Relaxed structures from a DFT study of Zn substituting for Al at the Σ5 (210)[001] symmetric tilt grain boundary in L12 Al3Sc

They can include metastable forms and reference structures, such as a clean host or a free molecule. Learned potentials proposed many of the starting structures, and made any amorphous part.

A bicrystal and its third vector (Al125Sc42Zn), relaxed in r2SCAN:
168
Lattice="12.2598 0 0 0 9.1379 0.0071 0 0.0205 26.3282" pbc="T T T"
Al 2.043 1.535 0.21
Al 6.13 1.535 0.21
Al 10.216 1.535 0.21
Sc 0 8.479 0.868
Sc 4.086 8.479 0.868
Sc 8.173 8.479 0.869
Al 2.043 4.006 1.261
Al 6.129 4.006 1.26
Al 10.216 4.006 1.26
Al 0 2.269 1.924
Al 4.086 2.269 1.924
Al 8.173 2.269 1.922
Al 2.043 6.928 2.251
Al 6.129 6.927 2.25
Al 10.216 6.927 2.25
Al 2.043 0.462 2.858
Al 6.129 0.462 2.858
Al 10.217 0.462 2.858
Sc 0 5.028 2.96
Sc 4.086 5.028 2.96
Sc 8.173 5.027 2.96
Al 0 7.797 3.822
Al 4.086 7.797 3.822
Al 8.173 7.797 3.822
Al 2.043 3.202 3.876
Al 6.129 3.203 3.875
Al 10.217 3.203 3.875
Sc 0.001 1.388 4.742
Sc 4.085 1.388 4.742
Sc 8.173 1.39 4.738
Al 2.043 5.93 4.802
Al 6.129 5.929 4.801
Al 10.216 5.929 4.801
Al 2.043 8.688 5.638
Al 6.129 8.689 5.637
Al 10.217 8.689 5.637
Al 0 4.119 5.692
Al 4.086 4.119 5.692
Al 8.173 4.12 5.691
Al 2.043 2.288 6.596
Al 6.128 2.291 6.59
Al 10.218 2.291 6.59
Sc 0.001 6.863 6.588
Sc 4.084 6.863 6.588
Sc 8.173 6.864 6.587
Al 0.005 0.461 7.502
Al 4.081 0.461 7.502
Al 8.173 0.464 7.489
Al 2.043 5.034 7.542
Al 6.129 5.034 7.537
Al 10.216 5.034 7.537
Sc 0.001 3.194 8.439
Sc 4.085 3.194 8.439
Sc 8.173 3.195 8.439
Al 2.043 7.798 8.389
Al 6.126 7.796 8.378
Al 10.22 7.796 8.378
Al 2.043 1.378 9.338
Al 6.123 1.378 9.301
Al 10.222 1.378 9.301
Al 4.092 5.926 9.344
Al 8.173 5.929 9.344
Al 12.253 5.926 9.344
Sc 8.173 8.698 10.225
Al 2.043 4.119 10.307
Al 6.127 4.12 10.311
Al 10.218 4.12 10.311
Sc 0.009 8.686 10.256
Sc 4.077 8.686 10.256
Al 2.043 6.752 10.899
Al 6.132 6.79 10.913
Al 10.214 6.79 10.913
Al 8.173 2.329 11.247
Al 0.015 2.312 11.256
Al 4.07 2.312 11.256
Al 6.131 0.614 11.909
Al 10.215 0.614 11.909
Zn 2.043 0.655 11.912
Sc 4.094 5.243 12.283
Sc 8.173 5.248 12.288
Sc 12.251 5.243 12.283
Al 2.043 3.061 12.971
Al 6.124 3.077 12.958
Al 10.222 3.077 12.958
Al 2.043 7.709 13.297
Al 6.125 7.655 13.356
Al 10.22 7.655 13.356
Sc 4.092 0.732 14.026
Sc 8.173 0.714 14.03
Sc 12.254 0.732 14.026
Al 2.043 5.217 14.38
Al 6.131 5.19 14.408
Al 10.215 5.19 14.408
Al 0.008 6.932 15.051
Al 4.077 6.932 15.051
Al 8.173 6.923 15.07
Al 2.043 2.254 15.418
Al 6.131 2.261 15.413
Al 10.215 2.261 15.413
Al 2.043 8.729 15.994
Al 6.127 8.729 16.008
Al 10.218 8.729 16.008
Sc 0.004 4.166 16.095
Sc 4.082 4.166 16.095
Sc 8.173 4.165 16.109
Al 4.088 1.396 16.976
Al 8.173 1.396 16.98
Al 12.258 1.396 16.976
Al 2.043 5.991 17.011
Al 6.127 5.989 17.021
Al 10.219 5.989 17.021
Al 2.043 3.268 17.949
Sc 0.001 7.802 17.879
Sc 4.085 7.802 17.879
Sc 8.173 7.803 17.883
Al 6.128 3.267 17.953
Al 10.218 3.267 17.953
Al 2.043 0.503 18.782
Al 6.129 0.504 18.785
Al 10.217 0.504 18.785
Al 0.001 5.074 18.835
Al 4.085 5.074 18.835
Al 8.173 5.074 18.84
Sc 0 2.333 19.739
Sc 4.086 2.333 19.739
Sc 8.173 2.334 19.741
Al 2.043 6.901 19.734
Al 6.128 6.9 19.736
Al 10.217 6.9 19.736
Al 0 8.727 20.632
Al 4.086 8.727 20.632
Al 8.173 8.727 20.633
Al 2.043 4.16 20.69
Al 6.129 4.16 20.692
Al 10.217 4.16 20.692
Al 2.043 1.399 21.523
Al 6.129 1.399 21.524
Al 10.217 1.399 21.524
Sc 0 5.997 21.59
Sc 4.085 5.997 21.59
Sc 8.173 5.998 21.591
Al 0 3.266 22.505
Al 4.086 3.266 22.505
Al 8.173 3.267 22.505
Al 2.043 7.811 22.45
Al 6.129 7.811 22.451
Al 10.217 7.811 22.451
Sc 0 0.497 23.365
Sc 4.086 0.497 23.365
Sc 8.173 0.497 23.365
Al 2.043 5.07 23.471
Al 6.129 5.07 23.471
Al 10.217 5.07 23.471
Al 2.043 2.395 24.077
Al 6.13 2.397 24.077
Al 10.216 2.397 24.077
Al 0 6.879 24.406
Al 4.086 6.879 24.406
Al 8.173 6.878 24.406
Al 2.043 8.616 25.067
Al 6.129 8.616 25.068
Al 10.216 8.616 25.068
Sc 0 3.946 25.46
Sc 4.085 3.946 25.46
Sc 8.173 3.948 25.46
Al 2.043 6.144 26.119
Al 6.129 6.144 26.118
Al 10.217 6.144 26.118
